Relaxed surfaces of SbBiS4 (Cmc21)

Miller indices refer to the conventional cell with roughly a = 3.9 Å, b = 15.6 Å, c = 9.0 Å. A slab's termination, or an adsorbate's site, needn't be the most stable one. Unless it was free, the lattice is the bulk crystal's, which may come from another functional.

A (001) slab (4 Bi, 16 S and 4 Sb atoms), relaxed in r2SCAN+rVV10 with the first 12 atoms held:
24
Lattice="3.9724 0 0 1.9862 7.7686 0 0 0 31.4136" pbc="T T F"
S 1.986 5.22 11.94
Bi 3.972 7.12 12.454
S 3.972 2.712 12.877
S 3.972 0.875 13.838
Sb 1.986 4.164 14.186
S 3.972 5.955 14.763
S 3.972 2.549 16.651
Bi 1.986 0.649 17.165
S 1.986 5.057 17.587
S 1.986 6.894 18.549
Sb 3.972 3.605 18.896
S 1.986 1.813 19.473
S 3.975 2.664 7.124
Bi 1.991 0.837 7.858
S 1.988 5.365 8.016
S 1.993 7.071 9.219
Sb 3.977 3.859 9.299
S 1.993 2.103 10.043
S 1.983 5.288 21.39
Bi 3.969 7.202 22.07
S 3.974 2.695 22.269
S 3.967 0.953 23.409
Sb 1.984 4.156 23.562
S 3.969 5.889 24.272

A (132) slab (8 Bi, 32 S and 8 Sb atoms), relaxed in r2SCAN+rVV10 with the first 17 atoms held:
48
Lattice="9.7906 0 0 4.8353 11.3354 0 0 0 24.8478" pbc="T T F"
Bi 6.679 2.275 10.506
S 11.942 8.472 10.475
S 7.143 10.694 10.544
Sb 4.512 9.945 10.627
Sb 10.233 3.589 11.654
S 4.261 3.064 11.815
S 7.603 3.799 12.379
S 6.978 0.328 12.491
S 2.933 5.968 12.532
Bi 5.649 6.629 12.469
S 8.067 8.14 12.7
S 10.177 1.134 12.971
Bi 4.261 0.522 13.126
S 9.525 6.719 13.094
Sb 11.885 8.192 13.247
S 4.725 8.941 13.164
Sb 7.816 1.837 14.274
S 1.925 3.906 7.111
S 7.825 9.304 7.278
Bi 10.694 10.286 7.533
S 8.008 0.446 7.575
S 5.234 4.473 7.69
S 4.597 1.067 7.943
S 14.093 10.152 7.938
Bi 9.243 3.998 8.041
Sb 2.244 0.141 8.096
Sb 3.122 5.02 8.874
S 6.571 4.782 9.25
S 9.452 2.086 9.836
Bi 7.986 8.276 9.808
S 9.942 5.584 9.862
S 5.349 7.754 9.855
S 10.505 9.912 10.135
S 2.86 2.862 10.305
S 1.848 1.385 14.406
S 5.137 2.091 15.028
Bi 3.084 5.077 15.059
S 9.331 9.955 15.108
S 5.777 6.482 15.228
S 10.376 4.22 15.362
S 7.158 4.973 15.597
Sb 9.268 6.337 15.627
S 12.744 10.896 15.553
S 12.129 7.377 15.722
Bi 6.354 10.585 15.993
Sb 5.194 0.225 16.78
S 9.163 0.181 17.091
S 2.888 0.517 17.685

A (131) slab (8 Bi, 32 S and 8 Sb atoms), relaxed in r2SCAN+rVV10 with the first 21 atoms held:
48
Lattice="9.7906 0 0 2.4177 9.934 0 0 0 25.393" pbc="T T F"
S 2.804 4.771 10.469
Bi 6.679 4.221 10.78
S 5.649 0.523 11.35
Sb 10.233 5.792 11.541
Bi 5.649 8.939 11.526
S 2.308 1.419 11.586
S 4.261 5.328 11.835
S 2.933 8.318 11.761
Sb 9.468 0.717 11.864
S 9.525 9.19 12.105
S 7.603 6.185 12.185
S 6.978 2.867 13.208
S 10.177 3.771 13.459
Bi 4.261 3.221 13.769
S 5.649 9.457 14.339
Sb 7.816 4.792 14.53
Bi 3.232 7.938 14.515
S 9.681 0.418 14.576
S 1.843 4.327 14.824
S 10.306 7.318 14.75
Sb 9.468 9.651 14.853
S 1.903 4.934 7.065
S 5.184 5.619 7.518
Bi 9.226 5.203 7.962
S 7.987 1.67 8.509
Sb 3.066 6.481 8.506
Bi 5.787 0.199 8.716
S 4.646 2.446 8.705
S 5.358 9.301 8.802
S 6.548 6.292 8.931
Sb 2.243 1.692 9.033
S 9.372 0.289 9.207
S 9.915 7.196 9.321
S 9.443 3.847 10.218
S 7.039 8.15 15.132
S 5.125 5.244 15.162
S 4.59 1.953 16.164
S 7.867 2.905 16.373
Bi 1.66 2.468 16.764
S 3.324 8.469 17.248
Sb 5.193 4.01 17.394
Bi 10.415 7.026 17.411
S 9.698 9.469 17.441
S 9.3 3.601 17.693
Sb 6.867 8.56 17.652
S 7.909 6.421 17.975
S 4.763 7.187 18.017
S 2.804 4.26 18.146
